Relaxed structures from a DFT study of W(CH3)F5 adsorbed on W(110)

They can include metastable forms and reference structures, such as a clean host or a free molecule. Learned potentials proposed many of the starting structures, and made any amorphous part.

A slab (CF5H3W65), relaxed in rev-vdW-DF2 with the first 32 atoms held:
74
Lattice="10.9878 0 0 -3.6626 10.3594 0 0 0 25" pbc="T T F"
W 0 0 6
W 2.747 0 6
W 5.494 0 6
W 8.241 0 6
W -0.916 2.59 6
W 1.831 2.59 6
W 4.578 2.59 6
W 7.325 2.59 6
W -1.831 5.18 6
W 0.916 5.18 6
W 3.663 5.18 6
W 6.41 5.18 6
W -2.747 7.769 6
W 0 7.769 6
W 2.747 7.769 6
W 5.494 7.769 6
W 0.916 1.295 8.243
W 3.663 1.295 8.243
W 6.41 1.295 8.243
W 9.156 1.295 8.243
W 0 3.885 8.243
W 2.747 3.885 8.243
W 5.494 3.885 8.243
W 8.241 3.885 8.243
W -0.916 6.475 8.243
W 1.831 6.475 8.243
W 4.578 6.475 8.243
W 7.325 6.475 8.243
W -1.831 9.064 8.243
W 0.916 9.064 8.243
W 3.663 9.064 8.243
W 6.41 9.064 8.243
W 0.011 0.015 10.469
W 1.825 2.582 10.484
W 4.579 2.581 10.474
W 7.3 2.607 10.502
W 10.06 2.599 10.479
W 0.907 5.178 10.474
W 3.642 5.15 10.463
W 6.394 5.19 10.496
W 9.135 5.196 10.496
W 0.024 7.752 10.502
W 2.762 7.758 10.496
W 5.499 7.777 10.485
W 8.23 7.779 10.495
W 1.853 10.345 10.496
W -0.903 10.351 10.479
W 4.59 10.352 10.495
W 0.932 1.319 12.618
W 3.669 1.28 12.628
W 6.423 1.27 12.636
W 9.15 1.348 12.633
W -0.017 3.886 12.628
W 2.735 3.868 12.61
W 8.252 3.901 12.632
W 4.549 6.434 12.633
W -0.944 6.48 12.636
W -1.78 9.077 12.633
W 0.926 9.081 12.632
W 7.324 6.498 12.749
W 3.684 9.071 12.749
W 6.472 9.154 12.675
W 5.47 3.862 12.842
W 1.817 6.445 12.842
F 5.693 3.678 14.739
F 1.569 6.594 14.739
W 5.37 7.596 14.737
F 6.563 9.282 14.805
F 7.088 6.627 14.996
F 3.885 8.892 14.995
H 4.783 5.195 15.973
H 3.302 6.236 15.969
C 4.398 6.222 15.981
H 4.744 6.717 16.926

A slab (CF5H3W65), relaxed in rev-vdW-DF2 with the first 32 atoms held:
74
Lattice="10.9878 0 0 -3.6626 10.3594 0 0 0 25" pbc="T T F"
W 0 0 6
W 2.747 0 6
W 5.494 0 6
W 8.241 0 6
W -0.916 2.59 6
W 1.831 2.59 6
W 4.578 2.59 6
W 7.325 2.59 6
W -1.831 5.18 6
W 0.916 5.18 6
W 3.663 5.18 6
W 6.41 5.18 6
W -2.747 7.769 6
W 0 7.769 6
W 2.747 7.769 6
W 5.494 7.769 6
W 0.916 1.295 8.243
W 3.663 1.295 8.243
W 6.41 1.295 8.243
W 9.156 1.295 8.243
W 0 3.885 8.243
W 2.747 3.885 8.243
W 5.494 3.885 8.243
W 8.241 3.885 8.243
W -0.916 6.475 8.243
W 1.831 6.475 8.243
W 4.578 6.475 8.243
W 7.325 6.475 8.243
W -1.831 9.064 8.243
W 0.916 9.064 8.243
W 3.663 9.064 8.243
W 6.41 9.064 8.243
W 2.725 0.011 10.489
W 5.485 0.003 10.485
W 10.97 0.01 10.495
W 1.826 2.599 10.493
W 4.57 2.597 10.487
W 7.339 2.583 10.499
W 10.069 2.586 10.511
W -1.812 5.175 10.493
W 0.936 5.199 10.458
W 3.678 5.175 10.483
W 6.43 5.163 10.495
W -0.012 7.778 10.484
W 2.748 7.777 10.488
W 5.496 7.762 10.485
W 8.239 7.767 10.484
W 4.57 10.351 10.479
W 3.64 1.288 12.641
W 6.377 1.271 12.627
W 5.465 3.875 12.646
W 1.84 6.531 12.598
W 4.59 6.465 12.65
W 7.328 6.466 12.646
W 3.651 9.05 12.639
W 6.394 9.022 12.633
W -1.845 9.059 12.645
W 0.913 1.266 12.746
W 9.111 1.253 12.736
W 2.781 3.872 12.687
W 0.018 3.953 12.689
W -0.92 6.512 12.655
W 0.894 9.08 12.658
W 8.228 3.874 12.767
H 1.567 4.719 14.102
F 9.159 1.246 14.842
F 0.616 1.399 14.778
F 8.159 3.576 14.848
C 1.23 3.912 14.919
W -0.802 3.036 14.986
H 2.002 3.144 15.087
H 1.241 4.656 15.731
F -1.027 4.736 15.804
F -0.386 2.47 16.777

A slab (CF5H3W65), relaxed in rev-vdW-DF2 with the first 32 atoms held:
74
Lattice="10.9878 0 0 -3.6626 10.3594 0 0 0 25" pbc="T T F"
W 0 0 6
W 2.747 0 6
W 5.494 0 6
W 8.241 0 6
W -0.916 2.59 6
W 1.831 2.59 6
W 4.578 2.59 6
W 7.325 2.59 6
W -1.831 5.18 6
W 0.916 5.18 6
W 3.663 5.18 6
W 6.41 5.18 6
W -2.747 7.769 6
W 0 7.769 6
W 2.747 7.769 6
W 5.494 7.769 6
W 0.916 1.295 8.243
W 3.663 1.295 8.243
W 6.41 1.295 8.243
W 9.156 1.295 8.243
W 0 3.885 8.243
W 2.747 3.885 8.243
W 5.494 3.885 8.243
W 8.241 3.885 8.243
W -0.916 6.475 8.243
W 1.831 6.475 8.243
W 4.578 6.475 8.243
W 7.325 6.475 8.243
W -1.831 9.064 8.243
W 0.916 9.064 8.243
W 3.663 9.064 8.243
W 6.41 9.064 8.243
W 5.487 0.019 10.47
W 8.246 0.007 10.488
W 1.813 2.59 10.488
W 4.556 2.605 10.487
W 7.312 2.598 10.484
W 10.054 2.564 10.475
W -1.82 5.165 10.5
W 0.903 5.165 10.469
W 3.644 5.198 10.501
W 6.401 5.188 10.499
W -2.724 7.749 10.498
W 0.022 7.753 10.502
W 2.749 7.817 10.466
W 5.509 7.764 10.482
W -3.651 10.345 10.481
W -0.891 10.338 10.5
W 0.916 1.237 12.635
W 3.66 1.305 12.631
W 6.394 1.326 12.632
W 9.15 1.278 12.624
W 8.192 3.877 12.642
W -1.842 9.039 12.633
W 6.421 9.047 12.647
W 3.683 9.127 12.589
W -0.04 3.808 12.699
W 2.707 3.87 12.731
W 5.476 3.89 12.65
W 1.89 6.548 12.665
W 4.599 6.462 12.698
W 7.33 6.468 12.66
W -0.877 6.442 12.771
W 0.916 9.126 12.867
W 1.063 5.237 14.7
H 4.127 6.509 14.688
C 2.998 6.784 14.654
F 0.901 9.109 14.77
F -0.295 3.741 14.883
F 2.633 3.961 14.904
F -0.651 6.357 14.891
H 2.919 7.817 15.03
H 2.794 6.184 15.584
F 1.125 5.403 16.632

A slab (CF5H3W65), relaxed in rev-vdW-DF2 with the first 32 atoms held:
74
Lattice="10.9878 0 0 -3.6626 10.3594 0 0 0 25" pbc="T T F"
W 0 0 6
W 2.747 0 6
W 5.494 0 6
W 8.241 0 6
W -0.916 2.59 6
W 1.831 2.59 6
W 4.578 2.59 6
W 7.325 2.59 6
W -1.831 5.18 6
W 0.916 5.18 6
W 3.663 5.18 6
W 6.41 5.18 6
W -2.747 7.769 6
W 0 7.769 6
W 2.747 7.769 6
W 5.494 7.769 6
W 0.916 1.295 8.243
W 3.663 1.295 8.243
W 6.41 1.295 8.243
W 9.156 1.295 8.243
W 0 3.885 8.243
W 2.747 3.885 8.243
W 5.494 3.885 8.243
W 8.241 3.885 8.243
W -0.916 6.475 8.243
W 1.831 6.475 8.243
W 4.578 6.475 8.243
W 7.325 6.475 8.243
W -1.831 9.064 8.243
W 0.916 9.064 8.243
W 3.663 9.064 8.243
W 6.41 9.064 8.243
W 2.746 0.009 10.521
W -0.9 2.581 10.483
W 1.843 2.59 10.482
W 4.581 2.594 10.485
W 7.331 2.587 10.483
W -1.826 5.173 10.476
W 0.916 5.185 10.485
W 3.66 5.183 10.492
W 6.406 5.173 10.492
W -0.014 7.776 10.502
W 2.735 7.775 10.491
W 5.485 7.772 10.488
W 8.231 7.753 10.469
W -3.651 10.348 10.499
W 1.825 10.355 10.502
W 4.587 10.351 10.483
W 6.457 1.318 12.617
W 9.161 1.298 12.628
W 0.01 3.905 12.628
W 2.757 3.89 12.646
W 5.493 3.877 12.647
W 7.321 6.424 12.604
W 0.967 1.302 12.741
W 3.649 1.337 12.708
W 8.259 3.879 12.653
W -0.92 6.448 12.655
W 1.819 6.501 12.656
W 4.569 6.469 12.653
W -1.868 8.99 12.717
W 0.941 9.048 12.714
W 3.674 9.069 12.651
W 6.368 9.086 12.67
F 4.232 0.056 14.377
F 7.814 8.916 14.529
F 0.521 1.357 14.809
W -1.696 10.317 15.203
F 2.913 1.346 16.015
F -0.766 8.901 15.992
H 6.882 10.3 16.527
C -3.069 10.115 16.831
H -2.973 9.103 17.246
H 0.894 0.498 17.586

A slab (CF5H3W65), relaxed in rev-vdW-DF2 with the first 32 atoms held:
74
Lattice="10.9878 0 0 -3.6626 10.3594 0 0 0 25" pbc="T T F"
W 0 0 6
W 2.747 0 6
W 5.494 0 6
W 8.241 0 6
W -0.916 2.59 6
W 1.831 2.59 6
W 4.578 2.59 6
W 7.325 2.59 6
W -1.831 5.18 6
W 0.916 5.18 6
W 3.663 5.18 6
W 6.41 5.18 6
W -2.747 7.769 6
W 0 7.769 6
W 2.747 7.769 6
W 5.494 7.769 6
W 0.916 1.295 8.243
W 3.663 1.295 8.243
W 6.41 1.295 8.243
W 9.156 1.295 8.243
W 0 3.885 8.243
W 2.747 3.885 8.243
W 5.494 3.885 8.243
W 8.241 3.885 8.243
W -0.916 6.475 8.243
W 1.831 6.475 8.243
W 4.578 6.475 8.243
W 7.325 6.475 8.243
W -1.831 9.064 8.243
W 0.916 9.064 8.243
W 3.663 9.064 8.243
W 6.41 9.064 8.243
W 2.755 0.029 10.444
W -0.905 2.589 10.495
W 1.818 2.6 10.499
W 4.582 2.591 10.481
W 7.327 2.586 10.476
W -1.833 5.189 10.499
W 0.889 5.198 10.495
W 3.658 5.181 10.488
W 6.404 5.169 10.475
W -0.012 7.784 10.489
W 2.745 7.772 10.484
W 5.508 7.763 10.501
W 8.238 7.751 10.506
W -3.644 10.348 10.495
W 4.593 10.344 10.495
W 1.839 10.355 10.485
W 3.667 1.31 12.62
W 9.116 1.251 12.615
W 8.222 3.837 12.62
W 2.791 3.922 12.626
W 5.494 3.865 12.641
W 1.824 6.494 12.636
W 4.56 6.465 12.632
W 0.956 1.311 12.703
W 6.4 1.288 12.652
W -0.043 3.881 12.698
W 7.293 6.424 12.723
W 3.644 9.044 12.654
W -1.821 9.111 12.663
W 0.927 9.08 12.651
W -0.879 6.438 12.793
W 6.376 9.068 12.756
F 0.456 2.628 14.339
F -1.141 6.444 14.793
F 7.4 6.593 14.825
F 6.53 8.805 14.833
W -2.428 8.304 14.96
H 0.13 0.452 15.623
F -0.844 8.517 15.946
H 1.887 0.405 16.03
C -2.704 10.182 15.968
H -2.946 9.828 16.992
